Relaxed surfaces of AlV2B6 (P6/mmm)

Miller indices refer to the conventional cell with roughly a = 3.0 Å, c = 9.3 Å. A slab's termination, or an adsorbate's site, needn't be the most stable one. Unless it was free, the lattice is the bulk crystal's, which may come from another functional.

A (10-13) slab (6 Al, 36 B and 12 V atoms), relaxed in r2SCAN:
54
Lattice="2.9706 0 0 1.4853 12.1882 0 0 0 25.2415" pbc="T T F"
B 2.971 1.477 7.323
B 1.485 5.516 7.392
B 2.971 9.7 7.463
Al 2.971 7.191 7.559
B 1.485 0.847 7.72
V 1.485 3.065 7.722
B 2.971 4.875 7.806
V 1.485 11.332 7.788
B 1.485 9.096 7.936
B 2.971 3.809 9.248
B 1.485 8.049 9.33
B 2.971 12.04 9.274
V 2.971 1.524 9.586
Al 1.485 5.636 9.629
V 2.971 9.82 9.727
B 1.485 3.274 9.916
B 2.971 7.475 9.969
B 1.485 11.492 9.962
B 1.485 2.224 11.274
B 2.971 6.377 11.296
B 1.485 10.419 11.306
Al 2.971 4.038 11.611
V 2.971 12.081 11.563
V 1.485 8.184 11.665
B 2.971 1.691 11.934
B 1.485 5.835 11.972
B 2.971 9.872 11.964
B 2.971 0.622 13.269
B 1.485 4.766 13.308
B 2.971 8.773 13.277
Al 1.485 2.419 13.631
V 1.485 10.462 13.576
V 2.971 6.565 13.679
B 1.485 0.08 13.945
B 1.485 8.226 13.935
B 2.971 4.233 13.967
B 2.971 3.183 15.326
B 1.485 7.153 15.28
B 2.971 11.17 15.272
V 2.971 8.825 15.514
Al 2.971 0.821 15.613
V 1.485 4.933 15.655
B 1.485 10.596 15.911
B 1.485 2.648 15.993
B 2.971 6.606 15.967
B 1.485 9.549 17.306
B 1.485 1.582 17.435
V 2.971 3.392 17.519
B 2.971 5.61 17.522
V 1.485 7.314 17.453
Al 2.971 11.454 17.683
B 2.971 0.941 17.849
B 2.971 8.946 17.778
B 1.485 4.981 17.919

A (11-26) slab (10 Al, 60 B and 20 V atoms), relaxed in r2SCAN:
90
Lattice="5.1452 0 0 0 12.9772 0 0 0 24.4325" pbc="T T F"
B 0.805 6.686 7.341
B 4.34 6.686 7.341
B 0.822 2.433 7.358
B 4.323 2.433 7.358
V 0 4.456 7.505
Al 0 8.842 7.515
B 0.828 11.176 7.487
B 4.317 11.176 7.487
V 0 0.221 7.56
Al 2.573 7.821 7.665
B 1.721 1.326 8.256
B 3.424 1.326 8.256
B 1.722 5.564 8.267
B 3.423 5.564 8.267
V 2.573 3.408 8.399
B 1.711 10.022 8.388
B 3.434 10.022 8.388
V 2.573 12.166 8.464
B 0.868 0.373 9.505
B 4.277 0.373 9.505
V 0 2.448 9.497
B 0.861 4.657 9.503
B 4.284 4.657 9.503
Al 0 6.844 9.528
B 0.86 9.089 9.607
B 4.285 9.089 9.607
V 0 11.243 9.627
V 2.573 1.418 10.489
B 1.72 3.6 10.547
B 3.425 3.6 10.547
Al 2.573 5.879 10.485
B 1.711 8.021 10.622
B 3.434 8.021 10.622
V 2.573 10.2 10.639
B 1.718 12.304 10.566
B 3.428 12.304 10.566
V 0 0.413 11.601
B 0.857 2.617 11.655
B 4.288 2.617 11.655
Al 0 4.816 11.703
B 0.858 11.307 11.684
B 4.287 11.307 11.684
B 0.855 7.046 11.753
B 4.29 7.046 11.753
V 0 9.216 11.771
B 1.718 1.569 12.68
B 3.428 1.569 12.68
Al 2.573 3.798 12.73
B 1.714 10.285 12.748
B 3.431 10.285 12.748
V 2.573 12.376 12.661
B 1.715 5.998 12.777
B 3.43 5.998 12.777
V 2.573 8.201 12.831
B 0.861 0.594 13.81
B 4.284 0.594 13.81
V 0 11.392 13.793
Al 0 2.736 13.948
B 0.853 5.015 13.886
B 4.292 5.015 13.886
V 0 7.196 13.944
B 0.855 9.288 13.866
B 4.29 9.288 13.866
V 2.573 10.348 14.806
B 1.713 12.503 14.826
B 3.433 12.503 14.826
Al 2.573 1.771 14.904
B 1.711 3.958 14.93
B 3.434 3.958 14.93
V 2.573 6.166 14.935
B 1.705 8.241 14.928
B 3.44 8.241 14.928
V 0 5.207 16.033
V 0 9.426 15.969
B 0.862 11.57 16.044
B 4.284 11.57 16.044
B 0.85 3.051 16.166
B 4.295 3.051 16.166
B 0.852 7.288 16.176
B 4.294 7.288 16.176
Al 0 0.793 16.767
V 2.573 4.159 16.927
V 2.573 8.394 16.872
B 1.744 10.415 16.946
B 3.401 10.415 16.946
Al 2.573 12.75 16.917
B 1.768 1.928 17.091
B 3.377 1.928 17.091
B 1.75 6.181 17.074
B 3.395 6.181 17.074

A (10-12) slab (10 Al, 60 B and 20 V atoms), relaxed in r2SCAN:
90
Lattice="2.9706 0 0 0 21.4906 0 0 0 25.8995" pbc="T T F"
B 1.485 6.104 7.413
B 1.485 17.154 7.514
Al 0 18.799 7.463
B 0 5.776 7.769
B 0 2.357 8.01
V 1.485 3.966 8.099
B 0 16.657 8.057
B 0 13.343 8.157
V 1.485 14.954 8.297
B 1.485 1.845 8.525
B 1.485 12.803 8.646
V 0 0.263 8.95
B 1.485 9.595 8.867
B 1.485 20.056 8.89
V 0 11.202 8.988
Al 1.485 7.353 9.155
B 0 5.082 9.4
B 0 9.03 9.412
B 0 19.595 9.612
B 0 15.927 9.688
Al 1.485 17.753 9.705
V 0 2.877 10.231
B 1.485 4.706 10.169
B 1.485 1.201 10.261
B 1.485 12.08 10.359
V 0 13.752 10.403
B 1.485 15.513 10.44
B 0 8.128 10.942
B 0 0.804 11.038
V 1.485 9.929 11.104
B 0 11.638 11.108
V 1.485 20.608 11.134
B 0 18.791 11.159
Al 0 5.854 11.569
B 1.485 3.945 11.699
B 1.485 7.674 11.672
B 1.485 18.389 11.927
B 1.485 14.717 11.968
Al 0 16.546 11.969
V 1.485 1.705 12.473
B 0 3.552 12.455
B 0 0.023 12.569
B 0 10.791 12.589
V 1.485 12.483 12.599
B 0 14.313 12.721
B 1.485 6.836 13.179
V 0 8.666 13.301
B 1.485 10.358 13.31
B 1.485 21.126 13.33
B 1.485 17.597 13.445
V 0 19.444 13.426
Al 1.485 4.603 13.93
B 0 6.432 13.931
B 0 2.76 13.973
B 0 13.475 14.227
B 0 17.204 14.201
Al 1.485 15.295 14.33
B 1.485 2.358 14.741
V 0 0.541 14.766
B 1.485 9.511 14.791
V 0 11.22 14.796
B 1.485 20.345 14.861
B 1.485 13.021 14.958
B 0 5.636 15.459
V 1.485 7.397 15.496
B 0 9.069 15.54
B 0 19.948 15.639
B 0 16.443 15.731
V 1.485 18.272 15.668
Al 0 3.396 16.195
B 1.485 5.222 16.212
B 1.485 1.554 16.287
B 1.485 12.12 16.487
B 1.485 16.067 16.5
Al 0 13.796 16.745
V 1.485 9.948 16.912
V 1.485 20.886 16.95
B 0 1.093 17.009
B 0 11.555 17.033
B 0 8.346 17.253
B 0 19.304 17.374
V 0 6.196 17.603
B 1.485 7.807 17.743
B 1.485 4.492 17.842
V 0 17.183 17.801
B 1.485 18.793 17.889
B 1.485 15.373 18.13
Al 1.485 2.35 18.436
B 0 3.995 18.386
B 0 15.046 18.487

A (10-15) slab (7 Al, 42 B and 14 V atoms), relaxed in r2SCAN:
63
Lattice="2.9706 0 0 1.4853 15.9513 0 0 0 26.1448" pbc="T T F"
B 1.485 0.389 7.519
B 1.485 15.602 7.819
V 2.971 1.818 8.168
B 2.971 4.15 8.275
B 1.485 3.458 8.512
Al 2.971 9.383 8.602
Al 1.485 11.805 8.65
B 1.485 14.144 8.754
V 1.485 5.568 9.05
B 1.485 7.885 9.075
B 2.971 13.483 9.328
B 2.971 7.284 9.531
V 2.971 15.748 9.62
B 1.485 2.104 9.773
B 2.971 1.405 10.303
B 2.971 12.147 10.409
V 2.971 3.641 10.48
B 2.971 5.982 10.731
B 1.485 11.409 10.864
B 1.485 5.281 11.243
V 1.485 13.725 11.152
B 2.971 0.035 11.33
Al 1.485 7.781 11.374
B 1.485 10.005 11.839
B 2.971 15.291 11.825
V 1.485 1.589 12
B 1.485 3.912 12.297
B 2.971 9.312 12.323
V 2.971 11.613 12.598
B 2.971 3.225 12.796
B 2.971 13.905 12.83
Al 2.971 5.579 13.072
B 2.971 7.933 13.349
B 1.485 13.204 13.315
V 1.485 15.496 13.546
B 2.971 1.845 13.822
B 1.485 7.245 13.848
V 1.485 9.568 14.145
B 1.485 1.153 14.306
B 1.485 11.818 14.319
Al 1.485 3.376 14.771
B 2.971 11.122 14.815
B 1.485 5.877 14.902
V 2.971 13.384 14.993
B 2.971 15.7 15.281
B 2.971 5.175 15.414
V 2.971 7.517 15.665
B 1.485 14.962 15.736
B 2.971 9.753 15.842
B 1.485 9.053 16.372
V 1.485 11.36 16.525
B 2.971 3.874 16.613
B 1.485 13.626 16.817
B 1.485 3.272 17.07
V 1.485 5.59 17.095
B 2.971 12.965 17.391
Al 2.971 1.775 17.543
Al 2.971 15.304 17.495
B 1.485 7.7 17.633
B 2.971 7.007 17.87
V 2.971 9.339 17.977
B 2.971 11.507 18.326
B 1.485 10.768 18.626

A (11-27) slab (11 Al, 66 B and 22 V atoms), relaxed in r2SCAN with the first 37 atoms held:
99
Lattice="5.1452 0 0 2.5726 14.0388 0 0 0 25.3358" pbc="T T F"
V 2.573 1.089 10.691
B 1.715 3.169 10.773
B 3.43 3.169 10.773
V 2.573 5.25 10.856
B 1.715 7.449 11.069
B 3.43 7.449 11.069
Al 2.573 9.639 11.272
B 3.43 11.828 11.475
B 6.86 11.828 11.475
V 2.573 14.028 11.689
B 0.858 2.069 11.771
B 4.288 2.069 11.771
V 5.145 4.15 11.854
B 4.288 6.349 12.068
B 6.003 6.349 12.068
Al 5.145 8.539 12.27
B 4.288 10.728 12.473
B 6.003 10.728 12.473
V 5.145 12.928 12.687
B 1.715 0.969 12.769
B 3.43 0.969 12.769
V 2.573 3.05 12.852
B 1.715 5.249 13.066
B 3.43 5.249 13.066
Al 2.573 7.439 13.268
B 3.43 9.628 13.471
B 6.86 9.628 13.471
V 2.573 11.828 13.685
V 5.145 1.95 13.85
B 3.43 13.908 13.767
B 6.86 13.908 13.767
B 0.858 4.149 14.064
B 4.288 4.149 14.064
Al 5.145 6.339 14.266
B 4.288 8.528 14.469
B 6.003 8.528 14.469
V 5.145 10.728 14.683
Al 5.145 0.275 7.321
Al 2.573 11.706 7.539
B 0.839 2.345 7.598
B 4.306 2.345 7.598
V 5.145 4.325 7.837
B 4.322 6.499 7.79
B 5.969 6.499 7.79
B 4.336 10.658 8.029
B 5.955 10.658 8.029
V 5.145 8.472 8.089
Al 5.145 12.786 8.412
B 1.717 1.155 8.469
B 3.429 1.155 8.469
B 1.722 5.348 8.627
B 3.423 5.348 8.627
V 2.573 3.227 8.676
V 2.573 7.402 8.92
B 3.423 9.55 8.96
B 6.867 9.55 8.96
B 0.868 0.006 9.493
B 4.278 0.006 9.493
V 5.145 2.167 9.712
B 0.867 4.292 9.786
B 4.278 4.292 9.786
V 5.145 6.358 9.923
B 4.287 8.546 10.09
B 6.004 8.546 10.09
Al 5.145 10.719 10.243
B 4.278 12.948 10.5
B 6.012 12.948 10.5
B 4.288 12.811 14.782
B 6.002 12.811 14.782
V 2.573 0.853 14.873
B 1.705 3.01 15.015
B 3.44 3.01 15.015
Al 2.573 5.253 15.246
B 1.713 7.418 15.444
B 3.432 7.418 15.444
V 2.573 9.617 15.611
B 3.438 11.687 15.761
B 6.852 11.687 15.761
V 2.573 13.85 15.832
B 0.858 1.97 16.101
B 4.287 1.97 16.101
B 4.297 6.415 16.59
B 5.993 6.415 16.59
V 5.145 8.57 16.622
Al 5.145 4.159 16.765
B 4.292 10.627 16.919
B 5.998 10.627 16.919
V 5.145 12.768 16.876
B 1.705 0.82 17.093
B 3.441 0.82 17.093
Al 2.573 3.097 17.155
B 1.765 5.209 17.405
B 3.381 5.209 17.405
V 2.573 7.446 17.446
B 1.75 9.452 17.739
B 3.395 9.452 17.739
V 2.573 11.678 17.72
B 3.402 13.634 17.906
B 6.888 13.634 17.906

A (10-16) slab (8 Al, 48 B and 16 V atoms), relaxed in r2SCAN with the first 31 atoms held:
72
Lattice="2.9706 0 0 0 18.09 0 0 0 26.9972" pbc="T T F"
B 0 11.618 11.305
B 0 17.623 11.263
B 1.485 4.805 11.668
B 1.485 16.891 11.71
B 1.485 10.887 11.752
V 1.485 1.025 12.061
Al 1.485 7.114 12.157
V 1.485 13.203 12.254
B 1.485 3.342 12.562
B 1.485 9.423 12.646
B 1.485 15.428 12.604
B 0 2.61 13.01
B 0 8.691 13.093
B 0 14.696 13.051
V 0 16.92 13.402
Al 0 4.919 13.499
V 0 11.008 13.595
B 0 1.147 13.904
B 0 13.232 13.946
B 0 7.228 13.988
B 1.485 0.415 14.351
B 1.485 6.496 14.435
B 1.485 12.501 14.393
V 1.485 14.725 14.744
Al 1.485 2.724 14.84
V 1.485 8.813 14.937
B 1.485 17.042 15.245
B 1.485 5.033 15.329
B 1.485 11.037 15.287
B 0 10.306 15.734
B 0 16.31 15.693
B 1.485 0.272 7.539
B 0 17.598 7.793
V 0 1.652 8.289
B 0 3.972 8.61
B 0 16.077 8.633
B 1.485 3.256 8.783
B 1.485 15.343 9.092
V 1.485 5.321 9.513
Al 1.485 11.61 9.518
V 1.485 17.57 9.566
B 1.485 1.773 9.909
B 1.485 7.669 9.949
B 1.485 13.847 9.935
B 0 6.972 10.168
B 0 1.016 10.372
Al 0 9.252 10.381
B 0 13.128 10.43
V 0 3.241 10.754
V 0 15.366 10.87
B 0 5.519 11.208
B 0 4.321 15.791
V 0 12.548 16.093
V 0 6.603 16.249
Al 0 0.614 16.539
B 0 8.829 16.627
B 0 14.825 16.563
B 0 2.873 16.837
B 1.485 14.058 16.977
B 1.485 2.176 17.05
B 1.485 8.076 17.085
V 1.485 10.367 17.44
V 1.485 4.522 17.488
Al 1.485 16.411 17.603
B 1.485 12.608 17.939
B 1.485 6.594 18.208
B 0 5.878 18.388
B 0 11.879 18.429
V 0 8.202 18.711
Al 0 14.158 18.82
B 0 10.34 19.232
B 1.485 9.573 19.47

A (11-21) slab (7 Al, 42 B and 14 V atoms), relaxed in r2SCAN with the first 24 atoms held:
63
Lattice="5.1452 0 0 2.5726 9.5496 0 0 0 24.5784" pbc="T T F"
B 1.715 1.14 10.467
B 3.43 1.14 10.467
V 5.145 2.756 10.721
B 1.715 4.197 10.948
B 3.43 4.197 10.948
V 5.145 5.639 11.175
B 3.43 7.255 11.429
B 6.86 7.255 11.429
Al 5.145 8.857 11.682
B 0.858 0.909 11.934
B 4.288 0.909 11.934
V 2.573 2.525 12.188
B 4.288 3.966 12.415
B 6.003 3.966 12.415
V 2.573 5.408 12.642
B 4.288 7.024 12.897
B 6.003 7.024 12.897
Al 2.573 8.625 13.149
B 1.715 0.678 13.401
B 3.43 0.678 13.401
V 5.145 2.294 13.656
B 1.715 3.735 13.882
B 3.43 3.735 13.882
V 5.145 5.177 14.109
Al 5.145 0.159 7.388
B 1.75 1.466 7.561
B 3.395 1.466 7.561
V 5.145 3.125 7.909
B 1.719 4.608 7.955
B 3.427 4.608 7.955
Al 5.145 8.948 8.173
V 5.145 6.067 8.358
B 3.417 7.654 8.437
B 6.873 7.654 8.437
B 0.853 1.399 9.046
B 4.292 1.399 9.046
V 2.573 2.908 9.216
B 4.279 4.407 9.455
B 6.011 4.407 9.455
V 2.573 5.888 9.6
B 4.283 7.494 9.94
B 6.007 7.494 9.94
Al 2.573 9.058 10.165
B 3.43 6.784 14.35
B 6.86 6.784 14.35
B 0.861 0.469 14.883
B 4.284 0.469 14.883
Al 5.145 8.414 14.86
V 2.573 2.067 15.153
B 4.283 3.53 15.381
B 6.008 3.53 15.381
V 2.573 5.001 15.526
B 4.288 6.546 15.826
B 6.002 6.546 15.826
B 1.74 0.34 16.383
B 3.405 0.34 16.383
V 5.145 1.825 16.463
Al 2.573 8.505 16.785
B 1.731 3.29 16.861
B 3.414 3.29 16.861
V 5.145 4.843 16.924
B 1.78 6.284 17.221
B 3.365 6.284 17.221

A (11-23) slab (8 Al, 48 B and 16 V atoms), relaxed in r2SCAN with the first 28 atoms held:
72
Lattice="5.1452 0 0 2.5726 10.4328 0 0 0 25.9063" pbc="T T F"
V 5.145 4.315 11.212
V 2.573 1.042 11.309
Al 2.573 7.895 11.261
B 0.858 2.362 11.932
B 4.288 2.362 11.932
B 1.715 5.795 11.911
B 3.43 5.795 11.911
B 4.288 9.361 11.953
B 6.003 9.361 11.953
V 2.573 3.681 12.555
Al 5.145 7.261 12.604
V 5.145 0.408 12.652
B 1.715 1.727 13.275
B 3.43 1.727 13.275
B 4.288 5.161 13.254
B 6.003 5.161 13.254
B 3.43 8.727 13.296
B 6.86 8.727 13.296
V 5.145 3.047 13.898
Al 2.573 6.627 13.947
V 5.145 10.206 13.995
B 0.858 1.093 14.618
B 4.288 1.093 14.618
B 1.715 4.526 14.597
B 3.43 4.526 14.597
B 4.288 8.093 14.639
B 6.003 8.093 14.639
V 2.573 2.412 15.241
V 5.145 2.845 7.486
B 1.717 4.181 7.863
B 3.428 4.181 7.863
B 0.833 0.946 7.995
B 4.312 0.946 7.995
V 2.573 2.211 8.639
V 5.145 5.54 8.663
Al 2.573 9.206 8.702
B 1.709 0.155 9.216
B 3.436 0.155 9.216
B 6.869 7.05 9.168
B 3.421 7.05 9.168
B 4.279 3.637 9.259
B 6.011 3.637 9.259
Al 5.145 8.367 9.542
V 2.572 5.006 9.775
V 5.145 1.663 10.003
B 1.723 2.992 10.588
B 3.422 2.992 10.588
B 4.287 6.44 10.562
B 6.003 6.44 10.562
B 3.435 10.023 10.64
B 6.855 10.023 10.64
Al 5.145 6 15.29
V 2.573 9.576 15.373
B 4.288 3.842 15.879
B 6.002 3.842 15.879
B 1.711 0.471 16.002
B 3.434 0.471 16.002
B 3.422 7.515 16.048
B 6.869 7.515 16.048
V 5.145 1.808 16.54
V 5.145 8.948 16.619
B 1.722 3.301 17.289
B 3.423 3.3 17.289
Al 2.573 5.635 17.317
B 4.344 6.792 17.314
B 5.947 6.791 17.314
B 3.414 10.248 17.349
B 6.876 10.248 17.349
V 2.573 1.306 17.846
Al 5.145 4.698 17.83
B 0.795 2.581 18.516
B 4.352 2.581 18.516

A (11-22) slab (8 Al, 48 B and 16 V atoms), relaxed in r2SCAN:
72
Lattice="5.1452 0 0 0 9.89 0 0 0 26.3364" pbc="T T F"
B 0.803 1.069 7.396
B 4.342 1.069 7.396
V 2.573 2.359 7.882
B 0.847 3.931 8.138
B 4.298 3.931 8.138
Al 0 8.998 8.32
B 1.723 0.49 8.725
B 3.422 0.49 8.725
V 2.573 5.262 8.699
Al 2.573 8.152 8.946
B 0.841 6.906 8.99
B 4.305 6.906 8.99
V 0 2.106 9.252
B 1.711 3.481 9.573
B 3.434 3.481 9.573
V 0 4.984 9.932
B 0.854 0.175 10.217
B 4.292 0.175 10.217
B 1.715 6.517 10.447
B 3.431 6.517 10.447
V 2.573 1.639 10.642
B 0.856 3.118 11.027
B 4.289 3.118 11.027
Al 0 8.056 10.981
V 2.573 4.519 11.412
B 1.713 9.603 11.605
B 3.433 9.603 11.605
B 0.857 6.099 11.887
B 4.288 6.099 11.887
V 0 1.3 12.066
Al 2.573 7.642 12.397
B 1.719 2.694 12.451
B 3.426 2.694 12.451
V 0 4.117 12.85
B 0.856 9.206 13.033
B 4.289 9.206 13.033
B 1.716 5.667 13.303
B 3.429 5.667 13.303
V 2.573 0.865 13.487
B 0.854 2.289 13.886
B 4.291 2.289 13.886
Al 0 7.231 13.939
V 2.573 3.682 14.27
B 1.715 8.774 14.449
B 3.43 8.774 14.449
B 0.86 5.269 14.731
B 4.285 5.269 14.731
V 0 0.464 14.924
B 1.717 1.864 15.309
B 3.428 1.864 15.309
Al 2.573 6.817 15.356
V 0 3.344 15.695
B 0.858 8.355 15.89
B 4.287 8.355 15.89
B 1.719 4.807 16.119
B 3.426 4.807 16.119
V 2.573 9.888 16.404
B 0.862 1.501 16.764
B 4.284 1.501 16.764
V 2.573 2.876 17.085
B 1.732 7.966 17.347
B 3.413 7.966 17.347
Al 0 6.72 17.391
B 0.85 4.492 17.611
B 4.295 4.492 17.611
V 0 9.61 17.638
Al 2.573 5.875 18.017
B 1.725 1.052 18.198
B 3.42 1.052 18.198
V 0 2.624 18.454
B 1.77 3.914 18.941
B 3.375 3.914 18.941

A (11-23) slab (8 Al, 48 B and 16 V atoms), relaxed in r2SCAN with the first 33 atoms held:
72
Lattice="5.1452 0 0 2.5726 10.4328 0 0 0 25.2558" pbc="T T F"
B 4.288 3.63 10.638
B 6.003 3.63 10.638
B 3.43 7.064 10.617
B 6.86 7.064 10.617
B 1.715 0.197 10.658
B 3.43 0.197 10.658
V 2.573 4.95 11.261
Al 5.145 8.53 11.309
V 5.145 1.677 11.357
B 1.715 2.996 11.981
B 3.43 2.996 11.981
B 4.288 6.429 11.96
B 6.003 6.429 11.96
B 3.43 9.996 12.001
B 6.86 9.996 12.001
V 5.145 4.315 12.604
V 2.573 1.042 12.7
Al 2.573 7.895 12.652
B 0.858 2.362 13.324
B 4.288 2.362 13.324
B 1.715 5.795 13.303
B 3.43 5.795 13.303
B 4.288 9.361 13.344
B 6.003 9.361 13.344
V 2.573 3.681 13.947
V 5.145 0.408 14.043
Al 5.145 7.261 13.995
B 4.288 5.161 14.646
B 6.003 5.161 14.646
B 1.715 1.727 14.667
B 3.43 1.727 14.667
B 3.43 8.727 14.688
B 6.86 8.727 14.688
V 2.573 3.489 7.525
Al 2.572 10.43 7.49
B 4.293 4.798 7.891
B 5.997 4.798 7.891
B 3.379 8.327 7.936
B 6.912 8.327 7.936
Al 5.145 9.554 7.88
B 1.721 1.451 7.958
B 3.425 1.45 7.958
V 2.572 6.265 8.647
V 5.145 2.861 8.697
B 4.294 7.633 9.206
B 5.996 7.633 9.206
B 1.711 4.275 9.294
B 3.435 4.275 9.294
B 0.864 0.862 9.36
B 4.281 0.862 9.36
V 5.145 5.577 9.844
V 2.573 2.259 9.991
Al 2.572 9.148 9.964
V 5.145 3.062 15.239
Al 2.573 6.574 15.41
V 5.145 10.227 15.424
B 0.861 1.073 16
B 4.284 1.073 16
B 1.697 4.492 16.007
B 3.448 4.492 16.007
B 4.303 8.196 16.096
B 5.988 8.196 16.096
V 2.573 2.5 16.612
V 2.573 9.523 16.637
Al 5.145 6.107 17.035
B 4.317 3.744 17.253
B 5.973 3.744 17.253
B 3.359 7.453 17.276
B 6.931 7.453 17.276
B 1.728 0.545 17.39
B 3.417 0.545 17.39
V 5.145 1.841 17.777

A (10-17) slab (9 Al, 54 B and 18 V atoms), relaxed in r2SCAN with the first 35 atoms held:
81
Lattice="2.9706 0 0 1.4853 20.3294 0 0 0 27.6043" pbc="T T F"
B 2.971 5.144 11.57
B 2.971 18.72 11.614
V 2.971 15.004 11.913
B 1.485 4.385 11.968
V 1.485 0.587 12.11
B 2.971 11.207 12.055
B 2.971 17.201 12.409
B 1.485 10.447 12.453
Al 1.485 6.656 12.608
B 1.485 2.865 12.764
B 1.485 16.441 12.807
V 1.485 12.725 13.106
B 2.971 2.106 13.162
B 1.485 8.928 13.249
V 1.485 18.637 13.304
B 2.971 8.168 13.647
B 1.485 14.922 13.603
Al 2.971 4.377 13.802
B 2.971 0.586 13.958
B 2.971 14.162 14.001
V 2.971 10.447 14.3
B 2.971 6.649 14.443
B 2.971 20.156 14.356
V 2.971 16.359 14.498
B 1.485 5.889 14.84
B 2.971 12.643 14.797
Al 1.485 2.098 14.996
B 1.485 11.883 15.195
B 2.971 18.637 15.151
V 1.485 8.168 15.494
B 1.485 17.877 15.549
B 1.485 4.37 15.636
V 1.485 14.08 15.692
B 2.971 3.61 16.034
B 1.485 10.364 15.991
B 1.485 0.137 7.557
B 1.485 19.685 7.771
V 2.971 1.468 8.39
B 1.485 18.112 8.515
B 2.971 3.767 8.869
B 2.971 17.346 8.924
B 1.485 3.038 8.99
V 2.971 19.558 9.527
B 2.971 15.833 9.731
V 1.485 5.052 9.86
B 1.485 1.486 10.016
B 1.485 15.072 10.126
Al 1.485 11.33 10.274
B 2.971 0.699 10.427
B 1.485 7.369 10.443
B 2.971 6.658 10.62
V 1.485 17.265 10.691
B 1.485 13.529 10.852
V 2.971 2.89 10.956
Al 2.971 8.926 10.957
B 1.485 19.491 11.224
B 2.971 12.778 11.292
B 1.485 16.332 16.323
B 2.971 9.595 16.383
Al 1.485 20.223 16.52
V 2.971 5.869 16.657
B 2.971 15.573 16.729
V 2.971 11.813 16.895
B 2.971 2.109 16.997
B 1.485 1.399 17.168
B 2.971 8.066 17.18
Al 2.971 17.875 17.426
B 2.971 14.062 17.535
B 1.485 7.284 17.587
V 1.485 3.711 17.75
B 1.485 13.265 17.887
V 1.485 9.544 18.093
B 1.485 5.73 18.611
Al 1.485 15.574 18.648
B 2.971 5.005 18.742
B 1.485 11.746 18.741
V 2.971 7.302 19.217
B 2.971 10.983 19.178
Al 2.971 13.206 19.757
B 2.971 9.398 19.882
B 1.485 8.62 20.068

A (11-20) slab (7 Al, 42 B and 14 V atoms), relaxed in r2SCAN:
63
Lattice="5.1452 0 0 0 9.4333 0 0 0 23.4718" pbc="T T F"
Al 2.573 0 7.093
B 0.843 4.717 7.23
B 4.303 4.717 7.23
B 0.835 1.695 7.268
B 4.31 1.695 7.268
B 0.835 7.738 7.268
B 4.31 7.738 7.268
V 2.573 3.187 7.396
V 2.573 6.247 7.396
Al 0 0 8.481
V 0 3.252 8.75
B 1.711 4.717 8.728
B 3.434 4.717 8.728
V 0 6.181 8.75
B 1.711 1.638 8.762
B 3.434 1.638 8.762
B 1.711 7.796 8.762
B 3.434 7.796 8.762
Al 2.573 0 10.206
B 0.856 4.717 10.237
B 4.29 4.717 10.237
B 0.855 1.638 10.254
B 4.29 1.638 10.254
V 2.573 3.261 10.254
V 2.573 6.172 10.254
B 0.855 7.796 10.254
B 4.29 7.796 10.254
Al 0 0 11.736
B 1.714 1.636 11.736
B 3.431 1.636 11.736
V 0 3.272 11.736
B 1.718 4.717 11.736
B 3.428 4.717 11.736
V 0 6.162 11.736
B 1.714 7.798 11.736
B 3.431 7.798 11.736
B 0.855 1.638 13.218
B 4.29 1.638 13.218
V 2.573 3.261 13.218
B 0.856 4.717 13.235
B 4.29 4.717 13.235
V 2.573 6.172 13.218
B 0.855 7.796 13.218
B 4.29 7.796 13.218
Al 2.573 0 13.266
B 1.711 1.638 14.71
B 3.434 1.638 14.71
V 0 3.252 14.722
B 1.711 4.717 14.744
B 3.434 4.717 14.744
V 0 6.181 14.722
B 1.711 7.796 14.71
B 3.434 7.796 14.71
Al 0 0 14.991
V 2.573 3.187 16.075
V 2.573 6.247 16.075
B 0.835 1.695 16.204
B 4.31 1.695 16.204
B 0.843 4.717 16.242
B 4.303 4.717 16.242
B 0.835 7.738 16.204
B 4.31 7.738 16.204
Al 2.573 0 16.378
